Relaxed point defects in Sr2BN2F (Pnma)

Each is one defect in a periodic cell, named by the atoms that it adds and removes. Nearby atoms may have rearranged, and its site needn't be the most stable one. Unless it was free, the lattice is the bulk crystal's, which may come from another functional.

One N vacancy (B12F12N23Sr24, charge -3), loosely relaxed in r2SCAN:
71
Lattice="-9.8625 0 0 0 0 -10.1991 0 -11.7235 0" pbc="T T T"
Sr -6.651 -8.878 -10.142
Sr -6.654 -0.896 -10.134
Sr -6.589 -4.884 -9.68
N -1.378 -4.888 -9.573
N -1.451 -8.81 -9.512
N -1.46 -0.977 -9.514
F -5.32 -7.011 -9.274
F -5.313 -2.759 -9.274
F -5.33 -10.749 -9.194
Sr -9.528 -6.804 -8.53
B -2.17 -4.885 -8.48
Sr -9.533 -2.971 -8.528
Sr -9.625 -10.749 -8.419
B -2.266 -8.805 -8.435
B -2.269 -0.966 -8.432
N -8.015 -8.813 -7.914
N -8.019 -0.963 -7.909
N -8.217 -4.887 -7.521
N -3.094 -4.882 -7.527
N -3.14 -8.808 -7.432
N -3.135 -0.944 -7.422
B -7.207 -8.847 -6.853
B -6.921 -4.881 -6.948
B -7.206 -0.92 -6.852
Sr -4.744 -6.752 -6.788
Sr -4.739 -3.015 -6.79
Sr -4.734 -10.741 -6.748
F -0.555 -6.911 -6.157
F -0.552 -2.855 -6.15
F -0.469 -10.745 -6.03
N -6.421 -8.823 -5.754
N -6.421 -0.936 -5.752
N -6.395 -4.889 -5.62
Sr -1.748 -4.883 -5.373
Sr -1.813 -8.782 -5.274
Sr -1.811 -0.982 -5.266
Sr -8.122 -6.726 -5.043
Sr -8.119 -3.041 -5.042
Sr -8.203 -10.744 -4.641
N -3.555 -10.738 -4.422
N -3.473 -6.829 -4.413
N -3.476 -2.935 -4.417
F -9.47 -8.664 -4.16
F -9.465 -1.104 -4.162
F -9.491 -4.884 -4.084
B -2.735 -10.745 -3.351
Sr -5.24 -8.804 -3.447
Sr -5.256 -4.88 -3.439
Sr -5.242 -0.958 -3.446
B -2.664 -6.815 -3.331
B -2.665 -2.951 -3.336
N -6.777 -6.895 -2.792
N -6.779 -2.866 -2.788
N -1.824 -10.753 -2.386
N -1.77 -2.914 -2.351
N -6.601 -10.737 -2.342
N -1.775 -6.853 -2.341
B -7.899 -10.75 -1.958
Sr -0.192 -8.852 -1.7
B -7.593 -6.811 -1.745
Sr -0.19 -4.887 -1.655
B -7.594 -2.961 -1.741
Sr -0.186 -0.923 -1.698
F -4.37 -8.766 -1.075
F -4.376 -1.007 -1.074
F -4.474 -4.887 -0.955
N -8.384 -6.824 -0.65
N -8.383 -2.955 -0.645
Sr -3.157 -10.75 -0.233
Sr -3.136 -6.832 -0.203
Sr -3.131 -2.943 -0.214

One N vacancy (B12F12N23Sr24, charge +1), relaxed in r2SCAN:
71
Lattice="-9.8625 0 0 0 0 -10.1991 0 -11.7235 0" pbc="T T T"
Sr -6.676 -4.885 -9.991
Sr -6.644 -8.754 -9.949
Sr -6.644 -1.015 -9.949
N -1.429 -8.81 -9.526
N -1.454 -4.885 -9.513
N -1.43 -0.959 -9.525
F -5.397 -10.747 -9.166
F -5.375 -6.826 -9.168
F -5.374 -2.943 -9.167
Sr -9.625 -10.746 -8.537
B -2.248 -8.798 -8.451
Sr -9.606 -6.84 -8.532
Sr -9.607 -2.93 -8.533
B -2.258 -4.885 -8.429
B -2.248 -0.971 -8.45
N -8.061 -4.885 -7.851
N -8.061 -8.826 -7.833
N -8.061 -0.943 -7.833
N -3.135 -8.791 -7.46
N -3.135 -0.979 -7.458
N -3.132 -4.885 -7.426
B -7.193 -8.821 -6.825
Sr -4.677 -6.829 -6.752
B -7.187 -4.885 -6.85
B -7.194 -0.947 -6.825
Sr -4.677 -10.746 -6.744
Sr -4.677 -2.941 -6.75
F -0.481 -10.747 -6.147
F -0.476 -6.842 -6.112
F -0.474 -2.928 -6.112
N -6.382 -4.884 -5.766
N -6.401 -8.826 -5.73
N -6.402 -0.941 -5.73
Sr -1.764 -8.788 -5.312
Sr -1.742 -4.885 -5.287
Sr -1.763 -0.982 -5.311
Sr -8.198 -10.745 -4.932
Sr -8.131 -6.833 -4.893
Sr -8.129 -2.936 -4.891
N -3.545 -10.746 -4.372
N -3.508 -6.864 -4.403
N -3.506 -2.906 -4.403
F -9.422 -8.797 -4.093
F -9.402 -4.884 -4.062
F -9.42 -0.969 -4.092
Sr -5.156 -8.727 -3.467
Sr -5.153 -1.044 -3.468
Sr -5.205 -4.882 -3.438
B -2.694 -10.746 -3.319
B -2.682 -6.846 -3.333
B -2.68 -2.923 -3.334
N -6.739 -6.86 -2.748
N -6.739 -2.906 -2.747
N -1.79 -10.746 -2.345
N -1.798 -6.839 -2.343
N -1.796 -2.929 -2.344
B -7.491 -10.742 -1.967
Sr -0.266 -8.774 -1.674
B -7.612 -6.856 -1.744
B -7.612 -2.913 -1.742
Sr -0.266 -0.996 -1.673
Sr -0.257 -4.883 -1.642
F -4.499 -8.82 -1.048
F -4.47 -4.884 -1.024
F -4.499 -0.948 -1.049
N -8.209 -10.752 -0.891
N -8.415 -6.854 -0.66
N -8.415 -2.917 -0.659
Sr -3.177 -10.746 -0.196
Sr -3.186 -6.836 -0.202
Sr -3.184 -2.932 -0.204

One N vacancy (B12F12N23Sr24, charge -1, atomic moments summing to 0.7 μB), loosely relaxed in r2SCAN:
71
Lattice="-9.8625 0 0 0 0 -10.1991 0 -11.7235 0" pbc="T T T"
Sr -6.676 -8.854 -10.028
Sr -6.644 -4.887 -10.034
Sr -6.672 -0.914 -10.04
N -1.437 -8.787 -9.506
N -1.44 -4.88 -9.511
N -1.442 -0.973 -9.509
F -5.366 -6.835 -9.193
F -5.365 -2.932 -9.196
F -5.325 -10.75 -9.144
Sr -9.575 -6.856 -8.572
Sr -9.577 -2.909 -8.576
Sr -9.54 -10.746 -8.546
B -2.257 -8.798 -8.435
B -2.257 -4.885 -8.436
B -2.258 -0.968 -8.434
N -8.049 -4.881 -7.889
N -8.033 -8.757 -7.812
N -8.028 -1.003 -7.818
N -3.155 -8.799 -7.45
N -3.146 -4.895 -7.446
N -3.151 -0.975 -7.444
B -7.175 -4.883 -6.89
B -7.199 -8.826 -6.783
Sr -4.696 -6.864 -6.767
Sr -4.69 -2.917 -6.771
B -7.194 -0.951 -6.788
Sr -4.716 -10.748 -6.716
F -0.497 -6.818 -6.164
F -0.49 -2.956 -6.164
F -0.463 -10.749 -6.069
N -6.367 -4.886 -5.809
N -6.414 -8.838 -5.681
N -6.405 -0.951 -5.689
Sr -1.788 -8.799 -5.312
Sr -1.762 -4.887 -5.305
Sr -1.779 -0.979 -5.311
Sr -8.134 -6.827 -4.926
Sr -8.127 -2.942 -4.916
Sr -8.212 -10.746 -4.651
N -3.56 -10.753 -4.387
N -3.505 -6.871 -4.407
N -3.499 -2.913 -4.415
F -9.495 -8.687 -4.158
F -9.488 -1.081 -4.155
F -9.424 -4.884 -4.1
Sr -5.171 -4.885 -3.47
Sr -5.245 -8.76 -3.392
Sr -5.224 -1.015 -3.399
B -2.712 -10.748 -3.335
B -2.676 -6.849 -3.338
B -2.674 -2.922 -3.343
N -6.74 -6.749 -2.794
N -6.722 -3.001 -2.782
N -1.795 -10.741 -2.374
N -1.785 -6.829 -2.354
N -1.786 -2.924 -2.356
B -7.749 -10.721 -1.845
B -7.598 -6.828 -1.779
B -7.592 -2.945 -1.777
Sr -0.153 -8.851 -1.68
Sr -0.242 -4.877 -1.665
Sr -0.15 -0.91 -1.676
F -4.431 -8.763 -1.029
F -4.432 -4.884 -1.042
F -4.425 -0.997 -1.033
N -8.394 -6.827 -0.689
N -8.396 -2.948 -0.695
N -8.331 -10.758 -0.581
Sr -3.154 -10.741 -0.214
Sr -3.151 -6.842 -0.204
Sr -3.148 -2.921 -0.208

One N vacancy (B12F12N23Sr24, charge -2, atomic moments summing to 0.4 μB), loosely relaxed in r2SCAN:
71
Lattice="-9.8625 0 0 0 0 -10.1991 0 -11.7235 0" pbc="T T T"
Sr -6.643 -4.884 -10.074
Sr -6.684 -0.878 -10.069
Sr -6.698 -8.86 -10.006
N -1.456 -8.776 -9.5
N -1.438 -4.874 -9.517
N -1.447 -0.982 -9.51
F -5.367 -6.819 -9.191
F -5.356 -2.933 -9.209
F -5.313 -10.756 -9.127
Sr -9.573 -6.866 -8.589
Sr -9.559 -2.895 -8.59
Sr -9.538 -10.745 -8.548
B -2.269 -8.8 -8.423
B -2.257 -4.884 -8.444
B -2.26 -0.972 -8.432
N -8.044 -4.883 -7.908
N -8.05 -8.745 -7.779
N -8.034 -1.004 -7.812
N -3.182 -8.8 -7.45
N -3.145 -4.905 -7.453
N -3.149 -0.977 -7.438
B -7.174 -4.881 -6.905
B -7.209 -8.831 -6.759
Sr -4.708 -6.875 -6.757
Sr -4.69 -2.918 -6.782
B -7.189 -0.969 -6.789
Sr -4.727 -10.756 -6.698
F -0.503 -6.811 -6.181
F -0.477 -2.966 -6.172
F -0.462 -10.754 -6.05
N -6.366 -4.886 -5.823
N -6.422 -8.848 -5.659
N -6.386 -0.989 -5.698
Sr -1.81 -8.81 -5.316
Sr -1.761 -4.896 -5.317
Sr -1.77 -0.98 -5.311
Sr -8.144 -6.828 -4.929
Sr -8.112 -2.936 -4.904
Sr -8.208 -10.735 -4.583
N -3.544 -10.765 -4.4
N -3.505 -6.879 -4.418
N -3.469 -2.937 -4.439
F -9.531 -8.666 -4.187
F -9.489 -1.084 -4.157
F -9.428 -4.88 -4.113
Sr -5.147 -4.903 -3.483
B -2.658 -2.934 -3.354
Sr -5.205 -1.039 -3.387
B -2.708 -10.753 -3.34
Sr -5.367 -8.823 -3.317
B -2.682 -6.849 -3.345
N -6.752 -6.684 -2.809
N -6.692 -3.036 -2.781
N -1.795 -10.75 -2.375
N -1.794 -6.808 -2.358
N -1.776 -2.917 -2.363
B -7.762 -10.612 -1.814
B -7.595 -6.856 -1.788
B -7.578 -2.931 -1.792
Sr -0.122 -8.855 -1.675
Sr -0.228 -4.88 -1.674
Sr -0.112 -0.873 -1.663
F -4.437 -8.749 -1.01
F -4.416 -4.89 -1.046
F -4.409 -1.008 -1.027
N -8.39 -6.817 -0.692
N -8.383 -2.943 -0.707
N -8.352 -10.74 -0.539
Sr -3.155 -10.736 -0.221
Sr -3.143 -6.849 -0.205
Sr -3.139 -2.922 -0.218

One B vacancy (B11F12N24Sr24, charge -3), loosely relaxed in r2SCAN:
71
Lattice="-9.8625 0 0 0 0 -10.1991 0 -11.7235 0" pbc="T T T"
Sr -6.656 -4.883 -10.03
N -1.544 -8.697 -9.469
N -1.396 -4.884 -9.517
N -1.541 -1.072 -9.469
F -5.434 -10.744 -9.196
F -5.348 -6.74 -9.171
F -5.341 -3.033 -9.166
Sr -9.529 -6.89 -8.61
Sr -9.528 -2.885 -8.607
Sr -9.568 -10.74 -8.479
B -2.333 -8.766 -8.385
B -2.217 -4.885 -8.45
B -2.33 -1.005 -8.385
N -7.992 -8.746 -7.9
N -8.064 -4.887 -7.881
N -7.998 -1.02 -7.901
N -3.128 -4.885 -7.481
N -3.176 -8.82 -7.361
N -3.174 -0.953 -7.361
B -7.198 -4.888 -6.875
B -7.206 -8.813 -6.835
Sr -4.712 -6.876 -6.784
Sr -4.714 -2.894 -6.776
B -7.211 -0.953 -6.836
Sr -4.787 -10.749 -6.749
F -0.416 -6.854 -6.168
F -0.414 -2.916 -6.166
F -0.37 -10.749 -5.965
N -6.389 -4.889 -5.794
N -6.432 -8.804 -5.716
N -6.438 -0.963 -5.717
Sr -1.72 -4.886 -5.384
Sr -1.701 -8.814 -5.309
Sr -1.704 -0.957 -5.304
Sr -8.094 -6.879 -4.896
Sr -8.09 -2.895 -4.897
N -3.395 -10.745 -4.572
N -3.419 -6.774 -4.504
N -3.415 -3.001 -4.506
Sr -7.93 -10.742 -4.192
F -9.4 -4.884 -4.112
F -9.406 -8.73 -3.964
F -9.402 -1.038 -3.966
Sr -5.153 -4.88 -3.489
B -2.705 -10.745 -3.423
Sr -5.085 -8.847 -3.4
B -2.663 -6.791 -3.386
B -2.661 -2.983 -3.387
Sr -5.072 -0.931 -3.406
N -6.701 -6.804 -2.779
N -6.701 -2.961 -2.776
N -6.212 -10.756 -2.478
N -1.927 -10.744 -2.353
N -1.849 -6.813 -2.34
N -1.847 -2.959 -2.34
B -7.616 -6.784 -1.813
B -7.616 -2.978 -1.81
Sr -0.285 -4.883 -1.684
Sr -0.328 -0.868 -1.552
Sr -0.315 -8.906 -1.543
F -4.47 -4.885 -1.08
F -4.409 -8.668 -0.981
F -4.405 -1.104 -0.981
N -8.457 -6.784 -0.763
N -8.456 -2.977 -0.76
N -8.796 -10.757 -0.555
Sr -3.323 -10.748 -0.251
Sr -6.86 -9.114 -0.289
Sr -6.849 -0.655 -0.283
Sr -3.186 -6.802 -0.176
Sr -3.183 -2.967 -0.179

One interstitial F atom (B12F13N24Sr24, charge -1), loosely relaxed in r2SCAN:
73
Lattice="-9.8625 0 0 0 0 -10.1991 0 -11.7235 0" pbc="T T T"
Sr -6.697 -8.74 -10.083
Sr -6.695 -4.939 -10.084
Sr -6.643 -0.978 -9.923
N -1.473 -8.794 -9.568
N -1.473 -4.887 -9.565
N -1.484 -0.981 -9.619
F -5.33 -10.473 -9.303
F -5.33 -3.205 -9.302
F -5.37 -6.84 -9.214
Sr -9.631 -6.841 -8.58
Sr -9.633 -10.754 -8.506
B -2.254 -8.791 -8.466
B -2.255 -4.887 -8.464
Sr -9.632 -2.924 -8.504
B -2.086 -0.977 -8.405
F -5.111 -0.976 -8.231
N -8.078 -8.77 -7.914
N -8.076 -4.911 -7.915
N -8.135 -0.978 -7.786
N -3.087 -8.783 -7.433
N -3.088 -4.892 -7.43
N -2.675 -0.973 -7.232
B -7.193 -8.796 -6.921
B -7.19 -4.883 -6.922
Sr -4.597 -10.835 -6.836
Sr -4.663 -6.843 -6.797
Sr -4.598 -2.836 -6.836
B -7.241 -0.976 -6.798
F -0.475 -6.84 -6.146
F -0.392 -10.7 -6.038
F -0.394 -2.976 -6.038
N -6.384 -8.797 -5.841
N -6.38 -4.879 -5.843
N -6.467 -0.975 -5.692
Sr -1.744 -8.802 -5.295
Sr -1.739 -4.877 -5.293
Sr -1.619 -0.975 -5.112
Sr -8.119 -6.838 -4.971
Sr -8.072 -10.732 -4.874
Sr -8.072 -2.946 -4.875
N -3.53 -10.727 -4.415
N -3.506 -6.837 -4.446
N -3.529 -2.948 -4.417
F -9.386 -8.757 -4.082
F -9.384 -4.92 -4.083
F -9.289 -0.978 -3.988
Sr -5.206 -8.797 -3.516
Sr -5.207 -4.879 -3.512
Sr -5.225 -0.978 -3.464
B -2.695 -10.734 -3.361
B -2.689 -6.839 -3.374
B -2.694 -2.944 -3.362
N -6.763 -6.839 -2.808
N -6.73 -10.708 -2.716
N -6.731 -2.969 -2.716
N -1.764 -10.765 -2.41
N -1.792 -6.841 -2.394
N -1.764 -2.916 -2.411
B -7.658 -6.839 -1.828
B -7.615 -10.744 -1.725
Sr -0.264 -8.804 -1.681
Sr -0.265 -4.878 -1.683
B -7.616 -2.935 -1.725
Sr -0.228 -0.977 -1.615
F -4.44 -8.746 -1.141
F -4.44 -4.935 -1.14
F -4.486 -0.978 -1.081
N -8.435 -10.745 -0.654
N -8.468 -6.84 -0.748
N -8.436 -2.936 -0.654
Sr -3.192 -10.766 -0.267
Sr -3.187 -6.84 -0.257
Sr -3.193 -2.915 -0.269

One interstitial N atom (B12F12N25Sr24, charge +3), loosely relaxed in r2SCAN:
73
Lattice="-9.8625 0 0 0 0 -10.1991 0 -11.7235 0" pbc="T T T"
Sr -6.664 -8.793 -9.976
Sr -6.673 -4.894 -10.001
Sr -6.671 -0.968 -9.999
N -1.494 -8.795 -9.609
N -1.559 -5.25 -9.547
N -1.562 -0.613 -9.549
F -5.303 -10.827 -9.147
F -5.305 -6.757 -9.147
F -5.28 -2.931 -9.063
Sr -9.586 -10.669 -8.574
Sr -9.585 -6.92 -8.573
B -2.3 -8.792 -8.527
B -2.154 -4.886 -8.479
Sr -9.484 -2.934 -8.455
B -2.156 -0.978 -8.482
N -2.445 -2.932 -7.99
N -8.09 -4.908 -7.872
N -8.093 -0.96 -7.871
N -8.085 -8.797 -7.842
N -3.171 -8.788 -7.515
N -2.734 -4.095 -7.432
N -2.737 -1.767 -7.434
B -7.199 -8.789 -6.863
B -7.227 -4.902 -6.866
B -7.227 -0.958 -6.867
Sr -4.787 -10.633 -6.713
Sr -4.785 -6.939 -6.715
Sr -4.973 -2.929 -6.54
F -0.57 -10.855 -6.177
F -0.567 -6.72 -6.178
F -0.426 -2.929 -6.013
N -6.357 -8.785 -5.811
N -6.398 -4.9 -5.796
N -6.396 -0.953 -5.799
Sr -1.76 -8.787 -5.38
Sr -1.674 -4.857 -5.025
Sr -1.673 -1.001 -5.03
Sr -8.181 -10.731 -4.921
Sr -8.183 -6.846 -4.917
Sr -8.134 -2.927 -4.777
N -3.542 -10.75 -4.503
N -3.542 -6.822 -4.499
N -3.593 -2.923 -4.36
F -9.454 -8.79 -4.163
F -9.346 -4.89 -4.008
F -9.342 -0.965 -4.009
Sr -5.252 -8.788 -3.477
B -2.71 -10.733 -3.442
B -2.713 -6.849 -3.437
Sr -5.253 -4.921 -3.421
Sr -5.254 -0.929 -3.424
B -2.736 -2.926 -3.325
N -6.784 -10.721 -2.805
N -6.785 -6.852 -2.802
N -6.741 -2.925 -2.635
N -1.775 -10.788 -2.498
N -1.776 -6.801 -2.493
N -1.75 -2.932 -2.423
B -7.612 -10.729 -1.767
B -7.613 -6.855 -1.766
Sr -0.225 -8.792 -1.724
Sr -0.186 -4.934 -1.651
B -7.653 -2.929 -1.668
Sr -0.187 -0.931 -1.655
F -4.575 -8.792 -1.108
F -4.466 -4.898 -1.038
F -4.464 -0.963 -1.039
N -8.392 -10.741 -0.664
N -8.393 -6.851 -0.662
N -8.489 -2.931 -0.605
Sr -3.224 -10.647 -0.392
Sr -3.225 -6.938 -0.389
Sr -3.281 -2.93 -0.404

One interstitial N atom (B12F12N25Sr24, charge -1), loosely relaxed in r2SCAN:
73
Lattice="-9.8625 0 0 0 0 -10.1991 0 -11.7235 0" pbc="T T T"
Sr -6.722 -8.81 -10.062
Sr -6.723 -0.921 -10.063
Sr -6.546 -4.869 -9.875
N -1.46 -8.773 -9.566
N -1.46 -0.946 -9.566
N -1.383 -4.861 -9.491
F -5.391 -10.732 -9.207
F -5.494 -7.011 -9.233
F -5.494 -2.723 -9.233
Sr -9.644 -10.725 -8.579
B -2.253 -8.777 -8.477
Sr -9.626 -6.779 -8.537
N -3.841 -4.869 -8.458
B -2.375 -4.866 -8.517
Sr -9.627 -2.948 -8.535
B -2.253 -0.953 -8.477
N -8.091 -8.805 -7.886
N -8.09 -0.921 -7.886
N -8.051 -4.862 -7.814
N -3.108 -8.786 -7.461
N -3.107 -0.957 -7.46
N -2.846 -4.872 -7.143
B -7.197 -8.779 -6.902
B -7.196 -0.956 -6.902
Sr -4.677 -10.735 -6.784
Sr -4.589 -6.752 -6.838
B -7.16 -4.867 -6.831
Sr -4.588 -2.989 -6.836
F -0.481 -10.73 -6.146
F -0.412 -6.818 -6.074
F -0.411 -2.92 -6.074
N -6.383 -8.773 -5.824
N -6.339 -4.871 -5.765
N -6.383 -0.968 -5.824
Sr -1.745 -8.759 -5.318
Sr -1.746 -0.981 -5.319
Sr -1.667 -4.869 -5.106
Sr -8.128 -10.731 -4.96
Sr -8.078 -6.828 -4.901
Sr -8.079 -2.91 -4.904
N -3.492 -10.732 -4.459
N -3.502 -6.878 -4.399
N -3.502 -2.865 -4.398
F -9.397 -8.786 -4.095
F -9.396 -0.95 -4.095
F -9.298 -4.869 -4.008
Sr -5.195 -8.774 -3.497
Sr -5.188 -4.87 -3.474
Sr -5.194 -0.967 -3.499
B -2.682 -10.729 -3.382
B -2.686 -6.849 -3.328
B -2.686 -2.887 -3.327
N -6.764 -10.732 -2.8
N -6.726 -6.842 -2.758
N -6.726 -2.9 -2.758
N -1.801 -10.724 -2.386
N -1.782 -6.781 -2.356
N -1.781 -2.944 -2.355
B -7.661 -10.728 -1.821
Sr -0.275 -8.745 -1.675
B -7.592 -6.804 -1.748
B -7.594 -2.928 -1.75
Sr -0.276 -0.982 -1.675
Sr -0.228 -4.864 -1.564
F -4.478 -8.795 -1.079
F -4.502 -4.863 -1.115
F -4.48 -0.932 -1.08
N -8.473 -10.724 -0.742
N -8.403 -6.808 -0.67
N -8.404 -2.914 -0.672
Sr -3.197 -10.725 -0.253
Sr -3.247 -6.787 -0.208
Sr -3.245 -2.941 -0.206

One interstitial N atom (B12F12N25Sr24, charge -3), relaxed in r2SCAN:
73
Lattice="-9.8625 0 0 0 0 -10.1991 0 -11.7235 0" pbc="T T T"
Sr -3.178 -10.906 -10.077
Sr -3.182 -6.679 -10.075
Sr -6.73 -8.793 -9.967
Sr -6.698 -4.901 -10.045
Sr -6.699 -0.96 -10.042
N -1.413 -4.79 -9.591
N -1.413 -1.072 -9.589
N -1.421 -8.793 -9.398
F -5.432 -2.932 -9.303
F -5.518 -10.725 -9.148
F -5.519 -6.857 -9.146
Sr -9.707 -10.827 -8.552
Sr -9.705 -6.759 -8.554
Sr -9.642 -2.932 -8.622
B -2.266 -8.792 -8.351
B -2.237 -4.383 -8.429
B -2.238 -1.477 -8.428
N -8.021 -4.918 -7.887
N -2.27 -2.931 -7.947
N -8.017 -0.948 -7.891
N -8.1 -8.794 -7.821
N -3.127 -5.275 -7.702
N -3.127 -0.583 -7.702
N -3.179 -8.79 -7.391
Sr -4.544 -2.929 -6.985
B -7.186 -4.902 -6.855
B -7.185 -0.955 -6.856
B -7.238 -8.791 -6.809
Sr -4.686 -10.753 -6.745
Sr -4.688 -6.827 -6.747
F -0.437 -10.725 -6.102
F -0.436 -6.857 -6.102
F -0.221 -2.929 -6.04
N -6.457 -8.789 -5.703
N -6.418 -4.902 -5.746
N -6.418 -0.947 -5.746
Sr -1.782 -4.804 -5.619
Sr -1.781 -1.054 -5.621
Sr -1.774 -8.791 -5.291
Sr -8.133 -10.741 -4.867
Sr -8.132 -6.838 -4.868
Sr -8.043 -2.928 -4.849
N -3.493 -2.925 -4.566
N -3.446 -10.76 -4.416
N -3.444 -6.818 -4.418
F -9.416 -4.904 -4.087
F -9.418 -0.951 -4.082
F -9.45 -8.788 -3.997
Sr -5.121 -4.893 -3.498
B -2.669 -2.929 -3.498
Sr -5.122 -0.961 -3.497
Sr -5.135 -8.789 -3.353
B -2.676 -10.769 -3.301
B -2.675 -6.812 -3.302
N -6.607 -2.927 -2.759
N -6.724 -10.748 -2.741
N -6.721 -6.827 -2.74
N -1.817 -2.934 -2.485
N -1.892 -10.73 -2.233
N -1.892 -6.855 -2.233
B -7.629 -10.729 -1.766
B -7.628 -6.854 -1.767
B -7.533 -2.93 -1.805
Sr -0.394 -8.792 -1.566
Sr -0.34 -4.879 -1.642
Sr -0.343 -0.982 -1.641
F -4.514 -4.93 -1.056
F -4.512 -0.927 -1.057
F -4.514 -8.792 -0.906
N -8.38 -2.934 -0.763
N -8.454 -10.726 -0.7
N -8.455 -6.862 -0.702
Sr -3.164 -2.93 -0.34

One interstitial Sr atom (B12F12N24Sr25, charge +2), loosely relaxed in r2SCAN:
73
Lattice="-9.8625 0 0 0 0 -10.1991 0 -11.7235 0" pbc="T T T"
Sr -6.705 -8.726 -9.957
Sr -6.703 -4.951 -9.96
N -1.453 -8.798 -9.505
N -1.452 -4.875 -9.504
N -1.48 -0.977 -9.498
F -5.217 -10.455 -9.064
F -5.378 -6.839 -9.117
F -5.219 -3.222 -9.066
Sr -9.591 -10.712 -8.592
Sr -9.587 -2.961 -8.588
Sr -5.263 -0.978 -8.55
Sr -9.608 -6.841 -8.471
B -2.2 -8.763 -8.382
B -2.199 -4.913 -8.381
B -2.271 -0.978 -8.416
N -7.896 -0.975 -8.25
N -8.062 -8.818 -7.809
N -8.06 -4.858 -7.811
N -3.157 -0.978 -7.404
N -3.004 -8.71 -7.33
N -3.003 -4.968 -7.329
B -7.327 -0.976 -7.041
B -7.178 -8.784 -6.82
B -7.175 -4.894 -6.821
Sr -4.638 -6.845 -6.709
Sr -4.569 -10.442 -6.56
Sr -4.574 -3.227 -6.568
F -0.434 -10.785 -6.148
F -0.436 -2.893 -6.147
F -0.393 -6.841 -6.039
N -6.496 -0.977 -5.976
N -6.366 -8.767 -5.738
N -6.363 -4.912 -5.74
Sr -1.733 -0.976 -5.301
Sr -1.666 -8.759 -5.203
Sr -1.658 -4.922 -5.201
Sr -8.127 -10.721 -4.909
Sr -8.127 -2.959 -4.911
Sr -8.079 -6.838 -4.847
N -3.505 -10.758 -4.387
N -3.538 -6.837 -4.395
N -3.505 -2.923 -4.387
F -9.393 -0.978 -4.072
F -9.349 -8.801 -4.022
F -9.346 -4.877 -4.022
Sr -5.182 -0.975 -3.62
Sr -5.196 -8.763 -3.387
Sr -5.202 -4.918 -3.38
B -2.684 -10.747 -3.325
B -2.735 -6.837 -3.316
B -2.684 -2.931 -3.324
N -6.718 -10.825 -2.766
N -6.72 -2.853 -2.766
N -6.745 -6.841 -2.679
N -1.788 -10.726 -2.35
N -1.849 -6.837 -2.328
N -1.788 -2.95 -2.349
B -7.672 -10.567 -1.875
B -7.675 -3.109 -1.875
B -7.641 -6.839 -1.698
Sr -0.393 -0.972 -1.712
Sr -0.292 -8.72 -1.633
Sr -0.292 -4.959 -1.637
F -4.494 -8.766 -1.012
F -4.493 -4.912 -1.012
N -8.495 -10.585 -0.81
N -8.498 -3.089 -0.81
F -4.594 -0.975 -0.734
N -8.449 -6.838 -0.619
Sr -7.067 -0.975 -0.593
Sr -3.099 -10.624 -0.25
Sr -3.196 -6.839 -0.16
Sr -3.105 -3.05 -0.249

F in place of one N atom (B12F13N23Sr24, charge +2), loosely relaxed in r2SCAN:
72
Lattice="-9.8625 0 0 0 0 -10.1991 0 -11.7235 0" pbc="T T T"
Sr -6.701 -4.884 -9.974
Sr -6.639 -8.71 -9.843
Sr -6.638 -1.056 -9.844
N -1.462 -8.806 -9.541
N -1.458 -4.882 -9.544
N -1.462 -0.959 -9.54
F -5.426 -10.747 -9.154
F -5.367 -6.805 -9.153
F -5.367 -2.961 -9.153
Sr -9.712 -10.741 -8.577
B -2.264 -8.79 -8.451
Sr -9.631 -6.831 -8.512
Sr -9.631 -2.938 -8.509
B -2.245 -4.884 -8.447
B -2.263 -0.979 -8.45
N -8.106 -8.877 -7.759
N -8.074 -4.883 -7.839
N -8.107 -0.89 -7.759
N -3.127 -8.78 -7.441
N -3.087 -4.887 -7.42
N -3.125 -0.993 -7.439
B -7.16 -8.777 -6.826
Sr -4.644 -6.787 -6.759
B -7.205 -4.885 -6.831
Sr -4.643 -2.989 -6.761
B -7.16 -0.995 -6.828
Sr -4.637 -10.744 -6.745
F -0.588 -10.747 -6.231
F -0.441 -6.871 -6.077
F -0.443 -2.901 -6.077
N -6.334 -8.779 -5.764
N -6.332 -0.996 -5.766
N -6.399 -4.886 -5.746
Sr -8.242 -10.747 -5.31
Sr -1.734 -8.78 -5.306
Sr -1.695 -4.887 -5.299
Sr -1.731 -0.992 -5.305
Sr -8.117 -6.852 -4.864
Sr -8.119 -2.921 -4.865
N -3.535 -10.749 -4.361
N -3.481 -6.816 -4.414
N -3.48 -2.957 -4.412
F -9.327 -8.935 -4.056
F -9.326 -0.837 -4.057
F -9.369 -4.885 -4.036
Sr -5.045 -8.647 -3.533
Sr -5.045 -1.122 -3.53
Sr -5.233 -4.888 -3.435
B -2.685 -10.747 -3.307
B -2.66 -6.81 -3.343
B -2.659 -2.96 -3.342
F -6.871 -10.747 -2.998
N -6.73 -6.935 -2.725
N -6.731 -2.835 -2.726
N -1.784 -10.746 -2.33
N -1.783 -6.826 -2.349
N -1.781 -2.94 -2.348
B -7.604 -10.745 -1.892
Sr -0.327 -8.726 -1.667
B -7.598 -6.911 -1.715
B -7.598 -2.856 -1.716
Sr -0.325 -1.039 -1.67
Sr -0.234 -4.886 -1.626
F -4.583 -8.872 -1.077
F -4.583 -0.897 -1.077
F -4.504 -4.883 -1.035
N -8.25 -10.744 -0.799
N -8.401 -6.894 -0.63
N -8.401 -2.871 -0.63
Sr -3.208 -10.745 -0.2
Sr -3.197 -6.821 -0.213
Sr -3.198 -2.947 -0.214
